Relaxed point defects in MgGeO3 (R-3)

Each is one defect in a periodic cell, named by the atoms that it adds and removes. Nearby atoms may have rearranged, and its site needn't be the most stable one. Unless it was free, the lattice is the bulk crystal's, which may come from another functional.

One Ge vacancy (Ge15Mg16O48, charge -4), loosely relaxed in r2SCAN:
79
Lattice="-4.9427 -8.561 0 -9.8854 0 0 -4.9427 -2.8537 -9.1665" pbc="T T T"
Mg -14.828 -8.561 -8.822
Mg -9.867 -8.631 -8.76
Mg -12.428 -4.259 -8.759
Mg -7.362 -4.229 -8.759
O -13.918 -10.047 -7.961
O -8.781 -9.989 -8.021
O -16.57 -8.605 -7.961
O -11.675 -8.603 -7.963
O -13.996 -7.029 -7.963
O -6.481 -5.808 -7.962
O -14.146 -4.522 -8.019
O -11.498 -2.707 -7.963
O -6.728 -2.61 -8.02
O -9.047 -6.953 -7.945
O -11.386 -5.809 -7.946
O -9.225 -4.357 -7.945
Ge -12.408 -7.157 -7.064
Ge -7.37 -7.166 -7.063
Ge -9.879 -2.799 -7.064
Ge -17.456 -10.09 -6.703
Ge -12.19 -10.072 -6.704
Ge -9.887 -5.707 -6.704
Ge -14.839 -5.521 -6.703
O -15.67 -10.163 -5.828
O -13.02 -8.491 -5.828
O -8.069 -8.464 -5.802
O -15.794 -7.032 -5.827
O -10.856 -7.019 -5.796
O -13.182 -5.904 -5.802
O -8.267 -5.892 -5.796
O -10.537 -4.214 -5.796
O -8.407 -2.756 -5.802
O -10.816 -10.032 -5.605
O -5.675 -4.354 -5.603
O -13.165 -2.739 -5.605
Mg -14.828 -8.562 -5.021
Mg -9.872 -8.541 -4.937
Mg -12.348 -4.304 -4.938
Mg -7.439 -4.278 -4.937
Mg -4.943 -2.854 -4.579
Mg -12.371 -7.154 -4.295
Mg -7.39 -7.136 -4.294
Mg -9.896 -2.832 -4.294
O -6.441 -8.664 -3.373
O -14.168 -7.211 -3.372
O -9.211 -7.204 -3.371
O -11.52 -5.542 -3.371
O -8.925 -4.374 -3.371
O -3.965 -4.368 -3.356
O -6.742 -2.942 -3.356
O -9.047 -1.245 -3.372
O -4.12 -1.25 -3.355
O -11.402 -8.615 -3.309
O -6.61 -5.566 -3.308
O -11.645 -2.94 -3.309
Ge -9.885 -5.707 -2.472
Ge -4.939 -5.696 -2.471
Ge -7.405 -1.436 -2.471
Ge -2.483 -1.43 -2.471
Ge -14.829 -8.561 -2.114
Ge -9.892 -8.571 -2.122
Ge -12.363 -4.27 -2.122
Ge -7.403 -4.281 -2.122
O -13.186 -8.743 -1.241
O -8.259 -8.729 -1.244
O -10.551 -7.052 -1.234
O -5.607 -7.049 -1.241
O -13.314 -5.607 -1.244
O -8.388 -5.613 -1.233
O -10.717 -4.46 -1.234
O -5.77 -4.455 -1.217
O -8.084 -2.79 -1.244
O -3.144 -2.771 -1.217
O -10.864 -1.333 -1.241
O -5.916 -1.338 -1.217
Mg -12.357 -7.119 -0.278
Mg -7.427 -7.143 -0.277
Mg -9.871 -2.862 -0.277
Mg -4.944 -2.854 -0.31

One Ge vacancy (Ge15Mg16O48, charge -3, atomic moments summing to 0.9 μB), loosely relaxed in r2SCAN:
79
Lattice="-4.9427 -8.561 0 -9.8854 0 0 -4.9427 -2.8537 -9.1665" pbc="T T T"
Mg -14.828 -8.56 -8.827
Mg -9.875 -8.614 -8.777
Mg -12.393 -4.258 -8.786
Mg -7.381 -4.252 -8.781
O -13.886 -10.056 -7.955
O -8.778 -9.991 -8.018
O -16.589 -8.612 -7.964
O -11.683 -8.608 -7.959
O -14 -6.988 -7.961
O -6.471 -5.808 -7.954
O -14.132 -4.535 -8.01
O -11.495 -2.697 -7.961
O -6.739 -2.62 -8.014
O -9.05 -6.954 -7.945
O -11.387 -5.807 -7.945
O -9.225 -4.358 -7.945
Ge -7.383 -7.162 -7.06
Ge -12.393 -7.149 -7.056
Ge -9.876 -2.812 -7.058
Ge -17.422 -10.083 -6.689
Ge -12.214 -10.047 -6.687
Ge -9.886 -5.707 -6.703
Ge -14.859 -5.561 -6.672
O -15.665 -10.159 -5.829
O -13.029 -8.484 -5.828
O -8.07 -8.471 -5.807
O -15.797 -7.042 -5.823
O -10.86 -7.017 -5.797
O -13.189 -5.9 -5.806
O -8.264 -5.897 -5.798
O -10.534 -4.21 -5.797
O -8.403 -2.752 -5.802
O -10.808 -10.038 -5.629
O -5.675 -4.338 -5.626
O -13.174 -2.746 -5.63
Mg -14.829 -8.563 -4.992
Mg -9.872 -8.541 -4.933
Mg -12.346 -4.304 -4.931
Mg -7.441 -4.279 -4.931
Mg -4.942 -2.852 -4.556
Mg -12.37 -7.151 -4.282
Mg -7.395 -7.137 -4.282
Mg -9.894 -2.835 -4.282
O -6.44 -8.665 -3.37
O -14.169 -7.21 -3.369
O -9.213 -7.206 -3.371
O -11.521 -5.54 -3.37
O -8.923 -4.374 -3.37
O -3.969 -4.367 -3.357
O -6.741 -2.94 -3.356
O -4.119 -1.252 -3.357
O -9.047 -1.244 -3.369
O -11.4 -8.62 -3.315
O -6.607 -5.562 -3.313
O -11.65 -2.939 -3.314
Ge -9.885 -5.708 -2.475
Ge -4.94 -5.694 -2.472
Ge -7.404 -1.436 -2.474
Ge -2.483 -1.431 -2.474
Ge -14.829 -8.56 -2.115
Ge -9.889 -8.572 -2.124
Ge -12.366 -4.273 -2.123
Ge -7.404 -4.278 -2.121
O -13.188 -8.745 -1.234
O -8.256 -8.731 -1.24
O -10.544 -7.054 -1.231
O -5.604 -7.051 -1.234
O -13.319 -5.608 -1.24
O -8.391 -5.605 -1.229
O -10.722 -4.465 -1.233
O -5.774 -4.457 -1.214
O -8.085 -2.785 -1.238
O -3.14 -2.772 -1.215
O -10.864 -1.328 -1.233
O -5.915 -1.336 -1.216
Mg -12.348 -7.125 -0.305
Mg -7.421 -7.132 -0.306
Mg -9.89 -2.865 -0.312
Mg -4.943 -2.856 -0.32

One interstitial O atom (Ge16Mg16O49, charge -2), loosely relaxed in r2SCAN:
81
Lattice="-4.9427 -8.561 0 -9.8854 0 0 -4.9427 -2.8537 -9.1665" pbc="T T T"
Mg -9.882 -8.556 -8.956
Mg -14.833 -8.508 -8.766
Mg -12.334 -4.287 -8.82
Mg -7.286 -4.278 -8.587
O -11.527 -10.984 -8.144
O -6.454 -6.03 -8.081
O -8.911 -10.087 -7.961
O -11.693 -8.552 -7.954
O -13.904 -10.058 -7.915
O -16.639 -8.731 -7.919
O -9.073 -6.985 -7.936
O -13.994 -6.924 -7.872
O -11.346 -5.779 -7.938
O -14.102 -4.354 -7.925
O -9.188 -4.351 -7.904
O -11.521 -2.717 -7.908
Ge -5.014 -2.838 -7.178
Ge -7.41 -7.195 -7.09
Ge -12.364 -7.085 -7.047
Ge -9.881 -2.856 -7.013
Ge -17.333 -10.044 -6.681
Ge -12.367 -9.946 -6.75
Ge -9.867 -5.722 -6.679
O -6.2 -4.151 -6.609
Ge -14.892 -5.623 -6.448
O -15.703 -10.2 -5.76
O -10.738 -10.206 -5.831
O -13.005 -8.478 -5.79
O -8.113 -8.534 -5.803
O -15.837 -7.136 -5.823
O -10.837 -7.044 -5.787
O -13.108 -5.874 -5.789
O -8.238 -5.932 -5.8
O -10.533 -4.216 -5.767
O -13.402 -2.81 -5.802
O -8.391 -2.717 -5.797
Mg -14.815 -8.587 -4.915
Mg -9.909 -8.605 -4.933
Mg -7.306 -4.317 -4.941
Mg -12.345 -4.258 -4.826
O -5.277 -4.889 -4.697
Mg -7.454 -7.194 -4.264
Mg -12.313 -7.123 -4.246
Mg -4.914 -2.887 -4.211
Mg -9.854 -2.849 -4.213
O -11.372 -8.682 -3.37
O -14.136 -7.192 -3.404
O -9.246 -7.217 -3.359
O -6.765 -2.943 -3.355
O -6.423 -8.659 -3.339
O -11.506 -5.526 -3.323
O -8.937 -4.362 -3.322
O -11.607 -2.894 -3.275
O -4.079 -1.255 -3.342
O -9.036 -1.224 -3.348
O -3.804 -4.194 -3.154
O -6.835 -5.697 -3.143
Ge -5.002 -5.592 -2.803
Ge -7.409 -1.431 -2.46
Ge -9.889 -5.707 -2.442
Ge -2.429 -1.418 -2.389
Ge -9.87 -8.565 -2.115
Ge -14.81 -8.502 -2.092
Ge -7.45 -4.288 -2.067
Ge -12.317 -4.261 -1.959
O -5.562 -7.003 -1.269
O -5.762 -4.409 -1.289
O -13.156 -8.722 -1.227
O -8.247 -8.705 -1.229
O -10.547 -7.074 -1.214
O -13.272 -5.599 -1.155
O -10.669 -4.46 -1.175
O -8.08 -2.757 -1.196
O -10.805 -1.277 -1.16
O -5.899 -1.334 -1.218
O -8.448 -5.567 -1.128
O -3.064 -2.704 -1.111
Mg -7.396 -7.084 -0.444
Mg -12.343 -7.125 -0.327
Mg -4.894 -2.844 -0.326
Mg -9.864 -2.851 -0.227

One interstitial O atom (Ge16Mg16O49, charge -1, atomic moments summing to 0.9 μB), loosely relaxed in r2SCAN:
81
Lattice="-4.9427 -8.561 0 -9.8854 0 0 -4.9427 -2.8537 -9.1665" pbc="T T T"
Mg -9.895 -8.557 -8.811
Mg -14.839 -8.524 -8.79
Mg -12.343 -4.295 -8.804
Mg -7.312 -4.268 -8.649
O -11.52 -10.993 -8.136
O -6.412 -6.001 -8.056
O -8.908 -10.085 -7.951
O -13.897 -10.06 -7.924
O -16.642 -8.703 -7.925
O -11.702 -8.571 -7.934
O -9.049 -6.966 -7.919
O -13.971 -6.937 -7.918
O -11.345 -5.783 -7.921
O -14.137 -4.363 -7.902
O -9.187 -4.349 -7.897
O -11.522 -2.706 -7.914
Ge -7.403 -7.178 -7.057
Ge -5.014 -2.817 -7.135
Ge -12.346 -7.102 -7.036
Ge -9.886 -2.849 -7.017
Ge -17.321 -10.02 -6.678
Ge -12.376 -9.955 -6.726
Ge -9.862 -5.713 -6.66
Ge -14.854 -5.681 -6.623
O -6.31 -4.077 -6.62
O -15.699 -10.185 -5.766
O -10.737 -10.189 -5.815
O -13.01 -8.482 -5.782
O -8.091 -8.51 -5.791
O -15.81 -7.097 -5.816
O -10.825 -7.046 -5.779
O -13.123 -5.919 -5.803
O -8.228 -5.916 -5.78
O -10.546 -4.21 -5.769
O -13.386 -2.773 -5.812
O -8.416 -2.7 -5.78
O -5.22 -4.634 -5.085
Mg -14.816 -8.581 -4.911
Mg -9.887 -8.583 -4.914
Mg -12.392 -4.287 -4.898
Mg -7.347 -4.273 -4.934
Mg -12.339 -7.134 -4.24
Mg -7.405 -7.145 -4.237
Mg -9.882 -2.863 -4.221
Mg -4.904 -2.852 -4.197
O -11.373 -8.672 -3.351
O -6.428 -8.664 -3.326
O -14.149 -7.2 -3.347
O -9.214 -7.215 -3.345
O -11.515 -5.529 -3.335
O -8.899 -4.379 -3.347
O -11.677 -2.923 -3.316
O -6.738 -2.938 -3.34
O -9.041 -1.246 -3.337
O -4.087 -1.247 -3.335
O -6.624 -5.593 -3.23
O -3.919 -4.339 -3.221
Ge -9.878 -5.708 -2.458
Ge -4.931 -5.699 -2.433
Ge -7.403 -1.432 -2.45
Ge -2.454 -1.427 -2.402
Ge -14.815 -8.553 -2.093
Ge -9.874 -8.562 -2.099
Ge -7.408 -4.285 -2.086
Ge -12.335 -4.275 -2.045
O -13.174 -8.742 -1.204
O -8.248 -8.731 -1.207
O -10.545 -7.063 -1.21
O -5.575 -7.042 -1.209
O -13.308 -5.615 -1.161
O -8.412 -5.581 -1.183
O -10.693 -4.468 -1.21
O -5.77 -4.439 -1.181
O -8.068 -2.772 -1.201
O -3.098 -2.755 -1.158
O -10.828 -1.316 -1.175
O -5.901 -1.332 -1.205
Mg -7.431 -7.093 -0.395
Mg -12.342 -7.145 -0.311
Mg -9.865 -2.872 -0.295
Mg -4.903 -2.838 -0.295

One interstitial O atom (Ge16Mg16O49, charge -3, atomic moments summing to 0.9 μB), loosely relaxed in r2SCAN:
81
Lattice="-4.9427 -8.561 0 -9.8854 0 0 -4.9427 -2.8537 -9.1665" pbc="T T T"
Mg -9.887 -8.541 -9.053
Mg -14.837 -8.507 -8.784
Mg -12.34 -4.29 -8.836
Mg -7.289 -4.291 -8.601
O -11.562 -10.995 -8.116
O -6.467 -6.05 -8.107
O -8.917 -10.079 -7.955
O -13.921 -10.056 -7.909
O -16.614 -8.743 -7.874
O -11.694 -8.56 -7.939
O -9.091 -6.984 -7.919
O -13.993 -6.923 -7.881
O -11.361 -5.751 -7.894
O -14.103 -4.347 -7.936
O -9.191 -4.349 -7.9
O -11.524 -2.724 -7.907
Ge -5.025 -2.834 -7.186
Ge -7.421 -7.196 -7.096
Ge -12.362 -7.09 -7.048
Ge -9.886 -2.859 -7.008
Ge -17.342 -10.05 -6.674
Ge -12.376 -9.944 -6.747
Ge -9.871 -5.727 -6.669
O -6.219 -4.171 -6.647
Ge -14.883 -5.618 -6.476
O -15.706 -10.211 -5.755
O -10.742 -10.22 -5.826
O -13.014 -8.486 -5.797
O -8.114 -8.533 -5.796
O -15.837 -7.113 -5.82
O -10.839 -7.054 -5.777
O -13.112 -5.882 -5.785
O -8.239 -5.928 -5.801
O -10.526 -4.217 -5.757
O -13.396 -2.813 -5.805
O -8.391 -2.722 -5.796
Mg -14.82 -8.604 -4.911
Mg -9.91 -8.611 -4.928
Mg -7.299 -4.32 -4.936
O -5.241 -4.846 -4.755
Mg -12.328 -4.247 -4.812
Mg -7.472 -7.201 -4.261
Mg -12.305 -7.141 -4.245
Mg -9.84 -2.856 -4.208
Mg -4.894 -2.863 -4.207
O -14.119 -7.323 -3.481
O -11.368 -8.697 -3.375
O -9.258 -7.217 -3.362
O -6.744 -2.946 -3.351
O -6.434 -8.658 -3.341
O -11.508 -5.54 -3.323
O -8.944 -4.349 -3.307
O -11.553 -2.865 -3.26
O -9.036 -1.264 -3.338
O -4.075 -1.238 -3.346
O -6.891 -5.657 -3.221
O -3.718 -4.096 -3.215
Ge -4.984 -5.593 -3.006
Ge -7.414 -1.444 -2.46
Ge -9.89 -5.698 -2.447
Ge -2.421 -1.418 -2.388
Ge -9.871 -8.563 -2.114
Ge -14.811 -8.499 -2.088
Ge -7.429 -4.292 -2.041
Ge -12.321 -4.255 -1.941
O -13.141 -8.719 -1.233
O -8.253 -8.699 -1.229
O -10.55 -7.076 -1.212
O -5.585 -7.115 -1.174
O -10.646 -4.449 -1.188
O -8.103 -2.742 -1.2
O -10.809 -1.293 -1.156
O -5.898 -1.326 -1.214
O -8.45 -5.59 -1.137
O -5.879 -4.331 -1.119
O -3.077 -2.686 -1.113
O -13.151 -5.528 -1.003
Mg -7.392 -7.097 -0.436
Mg -12.337 -7.125 -0.313
Mg -4.905 -2.835 -0.312
Mg -9.869 -2.85 -0.245

One interstitial Mg atom (Ge16Mg17O48, charge +2), loosely relaxed in r2SCAN:
81
Lattice="-4.9427 -8.561 0 -9.8854 0 0 -4.9427 -2.8537 -9.1665" pbc="T T T"
Mg -14.84 -8.556 -8.844
Mg -12.345 -4.26 -8.843
Mg -7.426 -4.247 -8.844
Mg -9.888 -8.54 -8.661
O -13.948 -6.935 -8.027
O -6.469 -5.829 -8.026
O -14.193 -4.297 -8.024
O -13.863 -10.059 -7.935
O -8.905 -10.068 -7.913
O -16.626 -8.618 -7.911
O -11.704 -8.629 -7.914
O -9.058 -6.924 -7.912
O -11.395 -5.777 -7.912
O -9.216 -4.34 -7.936
O -11.531 -2.662 -7.935
O -6.588 -2.668 -7.91
Ge -9.89 -2.835 -7.059
Ge -12.344 -7.117 -7.04
Ge -7.427 -7.127 -7.039
Ge -14.832 -5.689 -6.985
Ge -4.952 -2.818 -7.039
Ge -17.303 -9.98 -6.684
Ge -12.372 -9.962 -6.684
Ge -9.877 -5.681 -6.683
O -15.691 -10.184 -5.792
O -10.731 -10.165 -5.786
O -8.061 -8.46 -5.784
O -13.031 -8.43 -5.794
O -15.725 -6.98 -5.823
O -10.874 -7.001 -5.786
O -8.221 -5.878 -5.793
O -13.267 -5.817 -5.824
O -5.618 -4.271 -5.823
O -10.51 -4.185 -5.791
O -13.358 -2.757 -5.793
O -8.411 -2.697 -5.791
Mg -14.842 -8.625 -4.954
Mg -12.284 -4.228 -4.955
Mg -7.484 -4.212 -4.954
Mg -9.889 -8.542 -4.924
Mg -4.944 -5.687 -4.58
Mg -12.293 -7.165 -4.203
Mg -7.494 -7.146 -4.202
Mg -9.889 -2.834 -4.235
Mg -4.936 -2.752 -4.203
O -11.367 -8.679 -3.367
O -6.419 -8.619 -3.364
O -9.269 -7.191 -3.366
O -11.557 -5.498 -3.365
O -8.905 -4.374 -3.372
O -11.716 -2.916 -3.373
O -6.748 -2.946 -3.363
O -9.047 -1.211 -3.372
O -4.088 -1.192 -3.367
O -14.16 -7.106 -3.336
O -6.512 -5.559 -3.334
O -4.054 -4.396 -3.335
Ge -9.901 -5.694 -2.474
Ge -7.405 -1.414 -2.474
Ge -2.476 -1.394 -2.474
Ge -4.947 -5.69 -2.174
Ge -14.827 -8.559 -2.117
Ge -9.889 -8.543 -2.098
Ge -7.435 -4.259 -2.117
Ge -12.353 -4.249 -2.118
O -13.191 -8.709 -1.246
O -8.247 -8.713 -1.222
O -10.562 -7.036 -1.223
O -8.384 -5.601 -1.246
O -10.722 -4.452 -1.245
O -3.153 -2.758 -1.247
O -8.074 -2.746 -1.244
O -10.874 -1.309 -1.245
O -5.915 -1.318 -1.221
O -5.586 -7.081 -1.133
O -13.31 -5.548 -1.133
O -5.831 -4.442 -1.132
Mg -9.89 -2.836 -0.5
Mg -12.353 -7.129 -0.314
Mg -7.434 -7.115 -0.313
Mg -4.938 -2.821 -0.313

One interstitial Ge atom (Ge17Mg16O48, charge +4), loosely relaxed in r2SCAN:
81
Lattice="-4.9427 -8.561 0 -9.8854 0 0 -4.9427 -2.8537 -9.1665" pbc="T T T"
Mg -9.876 -8.589 -8.839
Mg -12.384 -4.276 -8.839
Mg -7.395 -4.261 -8.839
Mg -14.831 -8.563 -8.653
O -8.98 -6.958 -8.014
O -11.421 -5.869 -8.016
O -9.256 -4.299 -8.016
O -13.815 -10.06 -7.942
O -8.903 -10.092 -7.937
O -16.633 -8.69 -7.94
O -11.656 -8.613 -7.893
O -14.037 -6.938 -7.942
O -6.486 -5.791 -7.894
O -14.172 -4.369 -7.938
O -11.514 -2.722 -7.895
O -6.58 -2.667 -7.937
Ge -12.435 -7.152 -7.082
Ge -7.363 -7.194 -7.079
Ge -4.942 -2.857 -7.061
Ge -9.859 -2.78 -7.083
Ge -9.887 -5.707 -7.042
Ge -17.314 -10.005 -6.686
Ge -12.337 -9.996 -6.687
Ge -14.835 -5.692 -6.688
O -15.666 -10.2 -5.8
O -10.748 -10.216 -5.783
O -12.993 -8.474 -5.8
O -8.067 -8.439 -5.81
O -15.826 -7.021 -5.798
O -13.159 -5.921 -5.813
O -5.554 -4.205 -5.784
O -8.432 -2.772 -5.812
O -13.355 -2.713 -5.784
O -10.683 -6.976 -5.74
O -8.392 -5.772 -5.741
O -10.582 -4.393 -5.744
Mg -9.858 -8.693 -4.951
Mg -7.318 -4.196 -4.953
Mg -14.828 -8.564 -4.938
Mg -12.481 -4.246 -4.949
Ge -9.887 -5.711 -4.585
Mg -12.453 -7.226 -4.216
Mg -7.288 -7.175 -4.212
Mg -4.941 -2.856 -4.229
Mg -9.912 -2.727 -4.212
O -6.413 -8.708 -3.384
O -11.339 -8.649 -3.354
O -14.216 -7.215 -3.382
O -9.19 -7.029 -3.428
O -11.38 -5.649 -3.43
O -6.612 -5.498 -3.352
O -9.091 -4.446 -3.43
O -3.946 -4.398 -3.365
O -11.704 -2.98 -3.354
O -6.776 -2.948 -3.367
O -9.022 -1.203 -3.382
O -4.104 -1.221 -3.366
Ge -4.935 -5.73 -2.478
Ge -7.433 -1.425 -2.479
Ge -2.457 -1.413 -2.48
Ge -14.828 -8.563 -2.105
Ge -9.91 -8.638 -2.084
Ge -9.884 -5.707 -2.128
Ge -7.335 -4.266 -2.084
Ge -12.408 -4.222 -2.084
O -8.255 -8.694 -1.273
O -13.285 -5.628 -1.271
O -8.116 -2.807 -1.273
O -13.189 -8.753 -1.228
O -10.514 -7.118 -1.154
O -5.599 -7.05 -1.228
O -8.35 -5.55 -1.153
O -10.791 -4.461 -1.153
O -5.733 -4.482 -1.225
O -3.138 -2.728 -1.224
O -5.956 -1.358 -1.224
O -10.867 -1.327 -1.228
Mg -4.942 -2.856 -0.515
Mg -12.375 -7.158 -0.326
Mg -7.387 -7.141 -0.326
Mg -9.894 -2.83 -0.326

One interstitial Ge atom (Ge17Mg16O48, charge +2), loosely relaxed in r2SCAN:
81
Lattice="-4.9427 -8.561 0 -9.8854 0 0 -4.9427 -2.8537 -9.1665" pbc="T T T"
Mg -14.852 -8.557 -8.843
Mg -12.333 -4.271 -8.848
Mg -7.418 -4.235 -8.843
Mg -9.886 -8.541 -8.627
O -13.929 -6.93 -8.073
O -6.47 -5.848 -8.073
O -14.196 -4.285 -8.077
O -8.906 -10.077 -7.917
O -13.881 -10.046 -7.923
O -16.644 -8.659 -7.939
O -11.708 -8.625 -7.916
O -9.048 -6.923 -7.914
O -11.352 -5.773 -7.936
O -9.193 -4.333 -7.92
O -11.531 -2.685 -7.921
O -6.611 -2.627 -7.946
Ge -7.42 -7.154 -7.074
Ge -12.326 -7.103 -7.075
Ge -14.826 -5.682 -7.053
Ge -9.886 -2.834 -7.051
Ge -4.974 -2.812 -7.081
Ge -17.314 -10.001 -6.683
Ge -12.384 -9.948 -6.685
Ge -9.855 -5.682 -6.681
O -15.709 -7.087 -5.96
O -5.712 -4.225 -5.975
O -13.188 -5.766 -5.946
O -15.709 -10.206 -5.779
O -10.739 -10.157 -5.799
O -8.07 -8.475 -5.795
O -13.027 -8.402 -5.795
O -10.857 -7.004 -5.797
O -8.189 -5.896 -5.792
O -10.484 -4.193 -5.778
O -13.385 -2.775 -5.795
O -8.416 -2.677 -5.779
Mg -14.826 -8.667 -4.955
Mg -12.262 -4.205 -4.951
Mg -7.517 -4.205 -4.952
Mg -9.891 -8.545 -4.938
Ge -4.956 -5.705 -4.575
Mg -12.255 -7.171 -4.208
Mg -7.522 -7.18 -4.201
Mg -9.89 -2.838 -4.218
Mg -4.946 -2.72 -4.208
O -11.361 -8.705 -3.38
O -6.392 -8.606 -3.365
O -9.294 -7.186 -3.377
O -11.583 -5.483 -3.362
O -8.919 -4.377 -3.358
O -6.746 -2.98 -3.362
O -11.711 -2.906 -3.36
O -9.04 -1.224 -3.364
O -4.07 -1.176 -3.376
O -14.073 -7.144 -3.216
O -6.597 -5.625 -3.185
O -4.062 -4.299 -3.193
Ge -9.922 -5.697 -2.471
Ge -7.396 -1.432 -2.477
Ge -2.464 -1.378 -2.473
Ge -14.802 -8.565 -2.085
Ge -9.891 -8.541 -2.104
Ge -4.945 -5.684 -2.098
Ge -7.454 -4.275 -2.078
Ge -12.355 -4.226 -2.079
O -13.165 -8.742 -1.223
O -8.245 -8.693 -1.237
O -10.583 -7.046 -1.233
O -8.429 -5.601 -1.212
O -10.727 -4.453 -1.24
O -8.069 -2.75 -1.242
O -3.132 -2.718 -1.216
O -10.869 -1.3 -1.242
O -5.898 -1.332 -1.235
O -5.572 -7.092 -1.087
O -13.303 -5.533 -1.081
O -5.847 -4.443 -1.077
Mg -9.888 -2.836 -0.524
Mg -12.357 -7.142 -0.31
Mg -7.442 -7.105 -0.314
Mg -4.923 -2.818 -0.31

One interstitial Ge atom (Ge17Mg16O48, charge +3, atomic moments summing to 0.9 μB), loosely relaxed in r2SCAN:
81
Lattice="-4.9427 -8.561 0 -9.8854 0 0 -4.9427 -2.8537 -9.1665" pbc="T T T"
Mg -14.838 -8.563 -8.845
Mg -12.338 -4.257 -8.846
Mg -7.431 -4.247 -8.845
Mg -9.887 -8.542 -8.626
O -13.929 -6.937 -8.045
O -6.476 -5.845 -8.044
O -14.199 -4.283 -8.045
O -13.866 -10.057 -7.928
O -8.894 -10.063 -7.919
O -16.621 -8.625 -7.909
O -11.702 -8.644 -7.92
O -9.068 -6.92 -7.918
O -11.392 -5.771 -7.911
O -9.211 -4.34 -7.928
O -11.531 -2.668 -7.928
O -6.594 -2.669 -7.912
Ge -12.322 -7.133 -7.066
Ge -7.449 -7.14 -7.064
Ge -14.83 -5.688 -7.054
Ge -9.889 -2.836 -7.057
Ge -4.95 -2.796 -7.066
Ge -17.3 -9.988 -6.682
Ge -12.379 -9.964 -6.683
Ge -9.873 -5.677 -6.682
O -5.665 -4.293 -5.853
O -15.702 -10.202 -5.779
O -10.733 -10.167 -5.792
O -8.061 -8.464 -5.791
O -13.022 -8.411 -5.796
O -15.681 -7.012 -5.849
O -10.871 -7.001 -5.792
O -8.205 -5.896 -5.796
O -13.262 -5.768 -5.849
O -10.489 -4.189 -5.78
O -13.38 -2.763 -5.796
O -8.418 -2.68 -5.779
Mg -14.821 -8.67 -4.956
Mg -12.257 -4.191 -4.955
Mg -7.531 -4.209 -4.955
Mg -9.889 -8.544 -4.935
Ge -4.945 -5.692 -4.578
Mg -12.245 -7.169 -4.203
Mg -7.521 -7.188 -4.201
Mg -9.889 -2.836 -4.222
Mg -4.955 -2.71 -4.201
O -11.359 -8.698 -3.378
O -6.397 -8.616 -3.36
O -9.288 -7.19 -3.377
O -11.571 -5.482 -3.361
O -8.905 -4.378 -3.364
O -6.754 -2.968 -3.361
O -11.717 -2.915 -3.365
O -9.044 -1.211 -3.365
O -4.075 -1.177 -3.377
O -14.114 -7.083 -3.311
O -6.516 -5.612 -3.305
O -4.095 -4.367 -3.304
Ge -9.903 -5.701 -2.474
Ge -7.398 -1.415 -2.476
Ge -2.478 -1.39 -2.475
Ge -14.828 -8.585 -2.091
Ge -9.889 -8.543 -2.1
Ge -4.946 -5.69 -2.102
Ge -12.328 -4.239 -2.092
Ge -7.455 -4.246 -2.09
O -13.183 -8.709 -1.248
O -8.247 -8.711 -1.229
O -10.566 -7.038 -1.228
O -8.385 -5.607 -1.245
O -10.709 -4.458 -1.238
O -3.155 -2.754 -1.246
O -8.075 -2.734 -1.238
O -10.884 -1.317 -1.237
O -5.911 -1.322 -1.229
O -5.577 -7.096 -1.113
O -13.299 -5.535 -1.112
O -5.848 -4.442 -1.11
Mg -9.889 -2.837 -0.529
Mg -12.346 -7.133 -0.311
Mg -7.439 -7.121 -0.312
Mg -4.939 -2.815 -0.311

One interstitial Ge atom (Ge17Mg16O48, charge +1, atomic moments summing to 0.9 μB), loosely relaxed in r2SCAN:
81
Lattice="-4.9427 -8.561 0 -9.8854 0 0 -4.9427 -2.8537 -9.1665" pbc="T T T"
Mg -14.841 -8.543 -8.851
Mg -12.355 -4.27 -8.851
Mg -7.412 -4.254 -8.851
Mg -9.889 -8.541 -8.405
O -13.87 -10.066 -7.957
O -13.987 -6.935 -7.99
O -6.446 -5.796 -7.988
O -14.173 -4.334 -7.987
O -9.217 -4.331 -7.956
O -11.52 -2.667 -7.957
O -8.882 -10.1 -7.949
O -16.625 -8.629 -7.926
O -11.74 -8.633 -7.948
O -9.042 -6.892 -7.949
O -11.387 -5.771 -7.925
O -6.596 -2.665 -7.924
Ge -12.372 -7.113 -7.071
Ge -7.407 -7.107 -7.071
Ge -9.888 -2.834 -7.08
Ge -4.942 -2.846 -7.071
Ge -14.83 -5.69 -6.811
Ge -17.287 -9.974 -6.705
Ge -12.372 -9.979 -6.703
Ge -9.89 -5.674 -6.704
O -15.674 -10.172 -5.812
O -10.713 -10.133 -5.834
O -13.011 -8.467 -5.841
O -8.1 -8.464 -5.835
O -15.781 -7.037 -5.85
O -10.852 -7.035 -5.836
O -8.259 -5.878 -5.842
O -13.189 -5.84 -5.85
O -10.528 -4.179 -5.813
O -5.636 -4.196 -5.849
O -13.337 -2.725 -5.843
O -8.407 -2.718 -5.812
Mg -14.798 -8.619 -4.973
Mg -7.5 -4.254 -4.973
Mg -12.312 -4.197 -4.974
Mg -9.889 -8.543 -4.925
Mg -12.251 -7.179 -4.282
Mg -7.528 -7.181 -4.283
Mg -9.89 -2.836 -4.268
Mg -4.945 -2.708 -4.282
Ge -4.949 -5.688 -3.985
O -14.044 -7.438 -3.533
O -6.855 -5.499 -3.536
O -3.825 -4.132 -3.535
O -11.36 -8.701 -3.387
O -6.428 -8.602 -3.356
O -9.29 -7.189 -3.387
O -11.567 -5.515 -3.357
O -6.726 -2.95 -3.354
O -4.074 -1.176 -3.387
O -9.002 -4.323 -3.346
O -11.622 -2.856 -3.347
O -9.043 -1.326 -3.346
Ge -9.92 -5.69 -2.478
Ge -7.401 -1.436 -2.478
Ge -2.461 -1.38 -2.477
Ge -14.795 -8.605 -2.16
Ge -7.486 -4.265 -2.159
Ge -12.326 -4.201 -2.161
Ge -9.89 -8.542 -2.119
Ge -4.945 -5.691 -1.802
O -13.17 -8.722 -1.252
O -8.401 -5.614 -1.253
O -3.152 -2.737 -1.254
O -8.252 -8.707 -1.233
O -10.566 -7.045 -1.234
O -10.729 -4.445 -1.23
O -8.074 -2.761 -1.229
O -10.863 -1.305 -1.229
O -5.906 -1.319 -1.234
O -5.557 -7.194 -1.014
O -13.225 -5.469 -1.013
O -5.941 -4.413 -1.01
Mg -9.889 -2.836 -0.413
Mg -12.334 -7.141 -0.318
Mg -7.451 -7.127 -0.318
Mg -4.938 -2.802 -0.318
